Relaxed structures from a DFT study of RuCpEt(CO)2 adsorbed on amorphous SiO2 with 2.1 OSiMe3 and 2.1 OH per nm²

They can include metastable forms and reference structures, such as a clean host or a free molecule. Learned potentials proposed many of the starting structures, and made any amorphous part.

A slab (C18H46O62RuSi32), relaxed in r2SCAN+rVV10 with the first 34 atoms held:
159
Lattice="12.0481 0 0 -0.1842 12.0409 0 0 0 35" pbc="T T F"
H 6.495 8.504 5
H 1.397 2.37 5.221
H 5.891 4.253 5.189
H 11.44 11.547 5.236
O 0.269 11.591 5.618
O 0.771 2.226 5.933
O 8.161 3.645 6.092
H 10.633 4.226 6.212
Si 6.606 3.958 6.436
Si 6.571 8.685 6.449
Si 0.771 0.764 6.654
O 7.192 10.182 6.744
H 2.94 4.14 6.884
Si 9.444 3.98 7.027
O 5.941 2.668 7.147
O 7.549 7.546 7.092
O 5.076 8.57 7.086
O 2.237 0.405 7.21
O 6.488 5.182 7.481
O 9.145 0.083 7.704
O 11.695 0.874 7.784
O 9.067 5.368 7.81
O 3.884 10.753 7.875
O 9.703 2.679 7.951
Si 7.654 6.183 7.968
Si 7.948 10.878 8
Si 3.326 0.06 8.346
Si 10.2 1.178 8.301
Si 4.285 9.267 8.312
O 8.806 9.659 8.647
O 2.967 8.441 8.835
O 6.863 11.426 9.101
O 5.329 9.28 9.562
O 2.308 11.819 9.685
Si 3.014 4.295 8.331
O 3.015 5.892 8.451
O 4.472 1.163 8.661
Si 5.365 2.515 8.667
O 4.384 3.746 8.989
O 1.807 3.597 9.162
O 7.325 6.428 9.534
Si 2.851 7.016 9.568
O 6.536 2.618 9.801
O 10.334 1.088 9.908
Si 9.206 9.472 10.211
O 1.409 6.78 10.271
O 10.69 10.007 10.484
O 11.739 3.249 10.565
O 4.141 7.019 10.567
Si 1.306 3.312 10.68
O 9.007 7.964 10.721
Si 7.103 11.477 10.698
O 9.046 3.161 10.786
Si 10.457 2.345 10.938
Si 4.963 8.392 10.905
Si 7.604 2.439 11.011
Si 7.664 7.08 10.97
Si 2.008 0.289 11.14
O 7.917 0.855 11.092
O 8.19 10.365 11.099
O 1.978 1.922 11.223
O 0.319 11.825 11.373
O 6.409 7.992 11.494
O 1.694 4.577 11.65
Si 1.166 6.125 11.743
O 5.841 11.239 11.678
O 3.95 9.235 11.84
Si 11.403 10.615 11.8
O 7.956 6.033 12.154
O 11.703 6.159 12.332
O 2.756 11.614 12.267
O 10.721 1.826 12.438
O 0.231 9.379 12.365
O 7.114 2.805 12.514
O 1.947 7.194 12.704
O 10.297 11.253 12.83
Si 3.361 10.262 12.941
Si 5.951 11.228 13.321
Si 1.149 8.473 13.352
H 8.015 10.358 13.398
Si 10.277 0.706 13.513
Si 8.268 6.364 13.734
O 6.205 0.704 13.813
Si 7.322 1.858 13.84
O 9.731 7.078 13.808
O 7.155 10.254 13.825
O 8.74 1.068 13.893
Si 11.246 6.551 13.869
O 2.285 9.492 13.887
O 4.58 10.643 13.92
H 7.13 8.295 14.092
O 7.165 7.367 14.366
O 0.124 7.808 14.407
O 8.402 5.035 14.608
H 7.751 4.325 14.713
H 4.672 4.746 14.674
O 11.178 0.751 14.834
O 11.487 5.3 14.824
H 3.937 1.885 15.002
O 7.038 2.784 15.122
H 10.586 9.66 15.183
H 4.965 8.631 15.339
H 0.559 2.631 15.659
C 5.082 4.765 15.689
H 5.835 5.554 15.726
H 1.323 10.97 15.676
H 1.901 3.772 15.768
H 9.125 10.468 15.78
C 4.405 1.831 15.988
C 10.181 10.277 15.988
H 4.743 0.806 16.138
Si 5.751 3.099 16.171
Si 11.125 11.867 16.223
C 0.98 3.442 16.256
Si 11.838 4.862 16.385
H 4.273 5.059 16.365
C 4.82 8.418 16.385
C 0.887 11.544 16.497
H 1.637 0.433 16.588
O 7.095 11.879 16.618
H 3.634 2.041 16.734
H 9.729 3.608 16.69
H 2.706 9.018 16.725
H 1.54 6.572 16.766
H 10.226 9.683 16.906
H 6.812 7.606 16.991
C 3.628 8.617 17.116
C 6.382 11.135 17.145
H 1.248 3.044 17.238
C 10.24 4.412 17.222
H 9.569 5.274 17.23
C 0.603 6.296 17.256
H -0.037 7.182 17.27
C 5.809 7.884 17.273
H 9.544 1.064 17.429
H 1.038 10.978 17.42
C 10.582 0.792 17.634
H 11.143 1.708 17.826
C 6.48 3.116 17.878
H 7.277 3.861 17.952
Ru 5.248 9.974 18.013
H 6.906 2.144 18.135
H 10.401 4.093 18.255
H 0.835 6.03 18.291
H 10.595 0.193 18.549
C 5.206 7.741 18.549
C 3.868 8.204 18.469
H 5.718 3.357 18.622
C 4.237 11.4 18.615
H 8.45 10.227 18.763
O 3.779 0.239 18.993
H 3.15 8.217 19.274
H 7.912 8.636 19.28
H 5.695 7.383 19.442
C 7.913 9.694 19.551
C 6.51 10.245 19.741
H 6.559 11.301 20.009
H 8.501 9.794 20.472
H 5.993 9.734 20.557

A slab (C18H46O62RuSi32), relaxed in r2SCAN+rVV10 with the first 34 atoms held:
159
Lattice="12.0481 0 0 -0.1842 12.0409 0 0 0 35" pbc="T T F"
H 6.495 8.504 5
H 1.397 2.37 5.221
H 5.891 4.253 5.189
H 11.44 11.547 5.236
O 0.269 11.591 5.618
O 0.771 2.226 5.933
O 8.161 3.645 6.092
H 10.633 4.226 6.212
Si 6.606 3.958 6.436
Si 6.571 8.685 6.449
Si 0.771 0.764 6.654
O 7.192 10.182 6.744
H 2.94 4.14 6.884
Si 9.444 3.98 7.027
O 5.941 2.668 7.147
O 7.549 7.546 7.092
O 5.076 8.57 7.086
O 2.237 0.405 7.21
O 6.488 5.182 7.481
O 9.145 0.083 7.704
O 11.695 0.874 7.784
O 9.067 5.368 7.81
O 3.884 10.753 7.875
O 9.703 2.679 7.951
Si 7.654 6.183 7.968
Si 7.948 10.878 8
Si 3.326 0.06 8.346
Si 10.2 1.178 8.301
Si 4.285 9.267 8.312
O 8.806 9.659 8.647
O 2.967 8.441 8.835
O 6.863 11.426 9.101
O 5.329 9.28 9.562
O 2.308 11.819 9.685
Si 3.012 4.294 8.33
O 3.014 5.891 8.46
O 4.471 1.163 8.659
Si 5.362 2.515 8.663
O 4.381 3.745 8.989
O 1.802 3.593 9.154
O 7.304 6.47 9.512
Si 2.853 7.019 9.572
O 6.54 2.62 9.78
O 10.344 1.101 9.905
Si 9.175 9.487 10.225
O 1.41 6.781 10.28
O 10.642 10.047 10.529
O 11.739 3.271 10.568
O 4.136 7.029 10.579
Si 1.307 3.31 10.674
O 9 7.975 10.746
Si 7.079 11.512 10.701
O 9.04 3.175 10.77
Si 10.452 2.364 10.932
Si 4.976 8.392 10.919
Si 7.599 2.452 10.999
Si 7.669 7.069 10.957
Si 2.001 0.287 11.134
O 7.943 0.872 11.066
O 8.129 10.356 11.111
O 1.975 1.921 11.22
O 0.308 11.836 11.364
O 6.41 7.946 11.528
O 1.725 4.57 11.642
Si 1.188 6.11 11.746
O 5.808 11.348 11.683
Si 11.394 10.642 11.83
O 3.994 9.248 11.87
O 7.99 5.904 12.007
O 2.735 11.596 12.254
O 10.729 1.834 12.423
O 11.725 6.09 12.351
O 0.225 9.389 12.363
O 7.046 2.826 12.473
O 1.935 7.196 12.713
O 10.346 11.285 12.914
Si 3.368 10.271 12.957
H 7.831 10.232 13.124
Si 1.141 8.483 13.349
Si 5.923 11.345 13.336
Si 10.249 0.757 13.527
Si 8.519 5.707 13.525
O 9.174 4.229 13.657
O 8.703 1.102 13.836
Si 7.324 1.958 13.844
O 7.164 10.415 13.797
O 6.171 0.81 13.875
Si 11.276 6.498 13.877
O 9.69 6.813 13.852
O 2.281 9.492 13.889
O 4.549 10.746 13.934
H 4.176 2.993 14.224
H 9.982 4.152 14.179
H 6.549 6.453 14.307
H 4.717 4.665 14.421
O 0.08 7.802 14.375
H 2.109 0.314 14.529
O 7.305 5.915 14.569
O 5.003 7.684 14.668
O 11.053 0.943 14.894
O 11.573 5.273 14.888
H 1.729 1.957 15.019
C 4.427 3.761 14.962
H 11.595 10.125 15.076
O 7.133 2.838 15.165
C 1.776 0.923 15.372
H 3.518 3.983 15.525
H 8.362 8.907 15.59
C 5.286 8.221 15.656
Si 0.113 0.357 15.98
H 2.545 0.854 16.142
Si 5.788 3.176 16.09
C 11.809 10.549 16.057
H 5.024 0.822 16.272
H 7.632 11.387 16.286
H 10.038 3.144 16.435
H 0.671 10.081 16.437
H 1.268 3.442 16.613
H 9.103 4.624 16.62
Si 11.513 5.151 16.559
C 8.043 9.217 16.574
H 10.981 10.262 16.712
H 1.886 5.079 16.849
C 10.016 4.114 16.939
H 6.522 5.405 16.89
H 10.499 7.405 16.864
C 7.648 10.528 16.939
C 5.298 1.609 16.976
H 3.786 6.433 17.015
C 1.071 4.397 17.1
H 0.186 7.448 17.148
C 4.268 10.091 17.146
Ru 5.834 9.104 17.167
O 3.274 10.674 17.159
C 11.334 6.85 17.299
C 6.244 4.459 17.356
H 2.782 7.781 17.544
H 6.129 1.243 17.586
H 4.448 1.778 17.643
C 11.743 1.03 17.666
C 7.913 8.369 17.716
H 11.847 2.109 17.753
H 8.142 7.316 17.756
H 10.715 0.765 17.928
C 3.535 7.061 17.875
H 9.93 3.923 18.013
H 7.078 4.118 17.974
H 5.392 4.638 18.017
H 1.097 4.238 18.181
C 7.269 10.495 18.318
H 0.354 0.567 18.406
H 11.155 6.777 18.375
C 4.767 7.738 18.442
H 3.059 6.415 18.623
H 5.512 6.988 18.718
C 7.442 9.174 18.795
H 6.91 11.332 18.896
H 4.51 8.3 19.343
H 7.22 8.829 19.793

A slab (C18H46O62RuSi32), relaxed in r2SCAN+rVV10 with the first 34 atoms held:
159
Lattice="12.0481 0 0 -0.1842 12.0409 0 0 0 35" pbc="T T F"
H 6.495 8.504 5
H 1.397 2.37 5.221
H 5.891 4.253 5.189
H 11.44 11.547 5.236
O 0.269 11.591 5.618
O 0.771 2.226 5.933
O 8.161 3.645 6.092
H 10.633 4.226 6.212
Si 6.606 3.958 6.436
Si 6.571 8.685 6.449
Si 0.771 0.764 6.654
O 7.192 10.182 6.744
H 2.94 4.14 6.884
Si 9.444 3.98 7.027
O 5.941 2.668 7.147
O 7.549 7.546 7.092
O 5.076 8.57 7.086
O 2.237 0.405 7.21
O 6.488 5.182 7.481
O 9.145 0.083 7.704
O 11.695 0.874 7.784
O 9.067 5.368 7.81
O 3.884 10.753 7.875
O 9.703 2.679 7.951
Si 7.654 6.183 7.968
Si 7.948 10.878 8
Si 3.326 0.06 8.346
Si 10.2 1.178 8.301
Si 4.285 9.267 8.312
O 8.806 9.659 8.647
O 2.967 8.441 8.835
O 6.863 11.426 9.101
O 5.329 9.28 9.562
O 2.308 11.819 9.685
Si 3.014 4.295 8.331
O 3.015 5.892 8.451
O 4.472 1.163 8.661
Si 5.366 2.515 8.667
O 4.385 3.746 8.989
O 1.807 3.597 9.162
O 7.326 6.429 9.534
Si 2.852 7.016 9.568
O 6.536 2.619 9.802
O 10.334 1.088 9.908
Si 9.206 9.473 10.211
O 1.409 6.78 10.271
O 10.691 10.008 10.484
O 11.739 3.249 10.562
O 4.141 7.019 10.567
Si 1.306 3.312 10.68
O 9.007 7.965 10.721
Si 7.103 11.478 10.698
O 9.047 3.162 10.784
Si 10.457 2.346 10.937
Si 4.964 8.392 10.905
Si 7.605 2.44 11.011
Si 7.665 7.08 10.97
Si 2.009 0.289 11.14
O 7.917 0.855 11.092
O 8.191 10.366 11.099
O 1.979 1.923 11.223
O 0.32 11.826 11.373
O 6.409 7.993 11.494
O 1.693 4.578 11.65
Si 1.166 6.125 11.743
O 5.841 11.239 11.678
O 3.951 9.236 11.84
Si 11.404 10.615 11.8
O 7.956 6.034 12.153
O 11.703 6.16 12.331
O 2.757 11.614 12.268
O 10.722 1.827 12.436
O 0.235 9.38 12.363
O 7.118 2.806 12.515
O 1.948 7.193 12.704
O 10.301 11.253 12.832
Si 3.362 10.262 12.942
Si 5.953 11.229 13.321
Si 1.151 8.474 13.351
H 8.017 10.359 13.398
Si 10.282 0.708 13.512
Si 8.268 6.365 13.734
O 6.208 0.705 13.811
Si 7.326 1.858 13.841
O 9.73 7.08 13.808
O 7.156 10.253 13.825
O 8.744 1.067 13.893
Si 11.245 6.554 13.868
O 2.287 9.491 13.888
O 4.582 10.643 13.921
H 7.126 8.293 14.09
O 7.164 7.366 14.366
O 0.124 7.811 14.405
O 8.404 5.035 14.607
H 7.752 4.326 14.713
O 11.186 0.758 14.831
H 4.723 4.81 14.774
O 11.487 5.304 14.824
H 3.947 1.932 14.991
O 7.045 2.784 15.124
H 10.613 9.667 15.187
H 4.983 8.642 15.374
H 0.583 2.65 15.665
H 1.347 10.985 15.664
H 1.915 3.802 15.782
C 5.136 4.778 15.787
H 9.152 10.468 15.793
H 5.904 5.549 15.854
C 4.407 1.845 15.978
C 10.211 10.283 15.994
H 4.723 0.81 16.107
Si 5.776 3.081 16.199
Si 11.148 11.878 16.22
C 0.994 3.465 16.265
Si 11.84 4.875 16.387
C 4.86 8.441 16.425
H 4.334 5.059 16.478
C 0.914 11.564 16.483
H 1.66 0.456 16.564
O 7.127 11.905 16.575
H 3.635 2.053 16.724
H 9.74 3.607 16.687
H 1.531 6.598 16.767
H 2.746 9.023 16.796
H 10.265 9.689 16.912
H 6.872 7.661 17.005
C 6.42 11.172 17.123
H 1.261 3.068 17.248
C 10.245 4.415 17.222
H 9.566 5.271 17.228
C 3.68 8.638 17.175
C 0.593 6.319 17.255
H -0.052 7.201 17.26
C 5.871 7.931 17.302
H 9.571 1.067 17.44
H 1.074 11.004 17.409
C 10.613 0.803 17.635
H 11.169 1.723 17.816
C 6.516 3.028 17.901
H 7.32 3.761 17.997
Ru 5.303 10.022 18.026
H 6.931 2.043 18.125
H 10.405 4.096 18.255
H 0.821 6.061 18.292
C 3.949 8.245 18.53
H 10.641 0.209 18.553
C 5.293 7.798 18.591
C 4.29 11.452 18.619
H 5.759 3.253 18.656
H 8.512 10.324 18.727
O 3.832 0.293 18.992
H 3.245 8.26 19.347
H 7.999 8.733 19.269
H 5.802 7.457 19.479
C 7.992 9.794 19.529
C 6.585 10.332 19.731
H 6.627 11.392 19.984
H 8.591 9.911 20.44
H 6.086 9.826 20.561

A slab (C18H46O62RuSi32), relaxed in r2SCAN+rVV10 with the first 34 atoms held:
159
Lattice="12.0481 0 0 -0.1842 12.0409 0 0 0 35" pbc="T T F"
H 6.495 8.504 5
H 1.397 2.37 5.221
H 5.891 4.253 5.189
H 11.44 11.547 5.236
O 0.269 11.591 5.618
O 0.771 2.226 5.933
O 8.161 3.645 6.092
H 10.633 4.226 6.212
Si 6.606 3.958 6.436
Si 6.571 8.685 6.449
Si 0.771 0.764 6.654
O 7.192 10.182 6.744
H 2.94 4.14 6.884
Si 9.444 3.98 7.027
O 5.941 2.668 7.147
O 7.549 7.546 7.092
O 5.076 8.57 7.086
O 2.237 0.405 7.21
O 6.488 5.182 7.481
O 9.145 0.083 7.704
O 11.695 0.874 7.784
O 9.067 5.368 7.81
O 3.884 10.753 7.875
O 9.703 2.679 7.951
Si 7.654 6.183 7.968
Si 7.948 10.878 8
Si 3.326 0.06 8.346
Si 10.2 1.178 8.301
Si 4.285 9.267 8.312
O 8.806 9.659 8.647
O 2.967 8.441 8.835
O 6.863 11.426 9.101
O 5.329 9.28 9.562
O 2.308 11.819 9.685
Si 3.015 4.295 8.331
O 3.016 5.892 8.451
O 4.473 1.163 8.661
Si 5.366 2.515 8.668
O 4.385 3.746 8.989
O 1.807 3.599 9.162
O 7.326 6.428 9.534
Si 2.852 7.017 9.568
O 6.536 2.619 9.803
O 10.334 1.088 9.908
Si 9.206 9.473 10.211
O 1.41 6.78 10.271
O 10.691 10.008 10.483
O 11.739 3.249 10.563
O 4.142 7.019 10.567
Si 1.306 3.313 10.68
O 9.008 7.965 10.721
Si 7.104 11.478 10.698
O 9.047 3.162 10.784
Si 10.458 2.345 10.937
Si 4.964 8.393 10.905
Si 7.606 2.44 11.011
Si 7.665 7.08 10.97
Si 2.009 0.29 11.14
O 7.918 0.855 11.091
O 8.191 10.366 11.099
O 1.98 1.923 11.223
O 0.319 11.828 11.371
O 6.41 7.993 11.494
O 1.693 4.578 11.651
Si 1.166 6.126 11.743
O 5.842 11.241 11.679
O 3.952 9.237 11.84
Si 11.406 10.615 11.798
O 7.957 6.033 12.154
O 11.702 6.163 12.33
O 2.757 11.615 12.267
O 10.722 1.826 12.437
O 0.24 9.381 12.358
O 7.12 2.805 12.516
O 1.948 7.193 12.706
O 10.302 11.251 12.832
Si 3.363 10.264 12.942
Si 1.152 8.475 13.35
Si 5.953 11.23 13.322
H 8.017 10.361 13.404
Si 10.282 0.706 13.512
Si 8.269 6.365 13.734
O 6.207 0.706 13.815
Si 7.328 1.858 13.841
O 9.73 7.081 13.808
O 7.155 10.254 13.827
O 8.744 1.062 13.892
Si 11.246 6.557 13.867
O 2.288 9.492 13.888
O 4.581 10.645 13.921
H 7.127 8.293 14.089
O 7.165 7.366 14.366
O 0.122 7.816 14.403
O 8.407 5.037 14.609
H 7.758 4.325 14.713
O 11.186 0.755 14.831
H 4.719 4.794 14.756
O 11.493 5.308 14.823
H 3.952 1.92 15.017
O 7.051 2.785 15.125
H 10.608 9.668 15.197
H 4.991 8.657 15.372
H 0.567 2.643 15.651
H 1.917 3.775 15.749
H 1.34 10.974 15.678
C 5.132 4.777 15.769
H 5.896 5.555 15.827
H 9.147 10.472 15.799
C 4.421 1.843 16.001
C 10.206 10.286 16.002
H 4.745 0.811 16.134
Si 5.784 3.09 16.2
C 0.998 3.452 16.244
Si 11.144 11.881 16.224
Si 11.867 4.88 16.381
C 4.864 8.451 16.422
H 4.329 5.06 16.456
C 0.909 11.564 16.49
H 1.659 0.454 16.561
O 7.134 11.911 16.592
H 9.754 3.645 16.719
H 1.589 6.578 16.727
H 3.654 2.051 16.751
H 2.752 9.04 16.79
H 10.258 9.694 16.921
H 6.871 7.657 17.004
C 6.428 11.175 17.138
H 1.271 3.052 17.224
C 10.278 4.446 17.244
C 0.656 6.314 17.231
H 0.024 7.205 17.248
C 3.683 8.649 17.17
H 9.613 5.314 17.257
C 5.87 7.931 17.298
H 9.569 1.084 17.43
H 1.067 11.014 17.423
C 10.608 0.815 17.632
H 11.169 1.732 17.813
C 6.533 3.062 17.898
H 7.335 3.799 17.98
Ru 5.308 10.021 18.032
H 6.953 2.082 18.133
H 10.449 4.129 18.275
H 0.9 6.052 18.265
C 3.946 8.247 18.522
H 10.627 0.224 18.552
C 5.288 7.793 18.585
C 4.297 11.448 18.633
H 5.78 3.294 18.655
H 8.516 10.312 18.746
O 3.84 0.287 19.012
H 3.24 8.261 19.338
H 7.999 8.718 19.277
H 5.793 7.445 19.473
C 7.993 9.778 19.542
C 6.587 10.317 19.744
H 6.629 11.376 20.003
H 8.589 9.888 20.456
H 6.083 9.808 20.569

A slab (C9H36O60Si32), relaxed in r2SCAN+rVV10 with the first 34 atoms held:
137
Lattice="12.0481 0 0 -0.1842 12.0409 0 0 0 31" pbc="T T F"
H 6.495 8.504 5
H 1.397 2.37 5.221
H 5.891 4.253 5.189
H 11.44 11.547 5.236
O 0.269 11.591 5.618
O 0.771 2.226 5.933
O 8.161 3.645 6.092
H 10.633 4.226 6.212
Si 6.606 3.958 6.436
Si 6.571 8.685 6.449
Si 0.771 0.764 6.654
O 7.192 10.182 6.744
H 2.94 4.14 6.884
Si 9.444 3.98 7.027
O 5.941 2.668 7.147
O 7.549 7.546 7.092
O 5.076 8.57 7.086
O 2.237 0.405 7.21
O 6.488 5.182 7.481
O 9.145 0.083 7.704
O 11.695 0.874 7.784
O 9.067 5.368 7.81
O 3.884 10.753 7.875
O 9.703 2.679 7.951
Si 7.654 6.183 7.968
Si 7.948 10.878 8
Si 3.326 0.06 8.346
Si 10.2 1.178 8.301
Si 4.285 9.267 8.312
O 8.806 9.659 8.647
O 2.967 8.441 8.835
O 6.863 11.426 9.101
O 5.329 9.28 9.562
O 2.308 11.819 9.685
Si 3.016 4.296 8.331
O 3.02 5.893 8.455
O 4.472 1.162 8.66
Si 5.365 2.513 8.665
O 4.385 3.744 8.99
O 1.807 3.602 9.162
O 7.318 6.439 9.528
Si 2.853 7.018 9.571
O 6.539 2.61 9.796
O 10.339 1.094 9.907
Si 9.203 9.473 10.211
O 1.411 6.78 10.276
O 10.681 10.024 10.477
O 11.74 3.256 10.565
O 4.142 7.023 10.572
Si 1.308 3.317 10.681
O 9.011 7.964 10.719
Si 7.102 11.478 10.701
O 9.044 3.165 10.786
Si 10.458 2.352 10.936
Si 4.968 8.394 10.91
Si 7.608 2.43 11.002
Si 7.668 7.08 10.964
Si 2.011 0.293 11.139
O 7.938 0.849 11.08
O 8.176 10.352 11.103
O 1.982 1.927 11.221
O 0.32 11.835 11.37
O 6.412 7.987 11.503
O 1.698 4.579 11.653
Si 1.167 6.125 11.748
O 5.846 11.266 11.696
O 3.963 9.244 11.846
Si 11.404 10.623 11.792
O 7.965 6.007 12.118
O 11.704 6.153 12.335
O 0.231 9.38 12.339
O 2.76 11.619 12.264
O 10.719 1.833 12.435
O 7.096 2.776 12.502
O 1.941 7.197 12.711
O 10.305 11.259 12.83
Si 3.36 10.267 12.946
Si 1.14 8.484 13.343
H 7.966 10.259 13.332
Si 5.948 11.224 13.342
Si 10.284 0.711 13.509
H 4.273 3.294 13.654
Si 8.303 6.249 13.706
Si 7.329 1.854 13.838
H 5.193 4.799 13.779
O 9.715 7.058 13.795
O 7.143 10.241 13.837
O 6.214 0.693 13.874
O 8.747 1.071 13.903
Si 11.242 6.558 13.868
O 2.269 9.506 13.877
O 4.566 10.658 13.933
H 6.993 8.024 14.208
C 4.606 4.072 14.346
O 8.577 4.862 14.446
O 7.13 7.096 14.433
O 0.099 7.833 14.392
H 7.918 4.21 14.733
H 3.716 4.592 14.711
O 11.187 0.769 14.828
O 11.51 5.324 14.84
O 7.053 2.796 15.12
H 10.57 9.68 15.204
H 1.324 11.001 15.694
H 0.554 2.691 15.772
Si 5.592 3.371 15.762
H 9.114 10.508 15.771
H 4.437 1.185 15.865
H 1.882 3.835 15.968
C 10.167 10.312 15.996
Si 11.123 11.894 16.222
C 0.93 3.507 16.393
Si 11.762 4.914 16.426
H 6.535 5.544 16.473
C 0.883 11.581 16.507
H 1.62 0.479 16.588
C 4.715 1.957 16.586
H 9.68 3.598 16.649
H 1.375 6.702 16.887
H 10.193 9.729 16.922
C 6.079 4.688 16.974
H 3.8 2.311 17.068
C 10.138 4.429 17.187
H 9.437 5.267 17.151
C 0.427 6.383 17.326
H 11.795 7.237 17.293
H 9.52 1.081 17.41
H 5.339 1.494 17.354
H 1.129 3.115 17.394
H 1.04 11.02 17.432
H 5.199 5.051 17.511
C 10.561 0.825 17.621
H 6.787 4.303 17.711
H 11.102 1.753 17.806
H 10.263 4.136 18.232
H 0.607 6.14 18.377
H 10.579 0.236 18.541
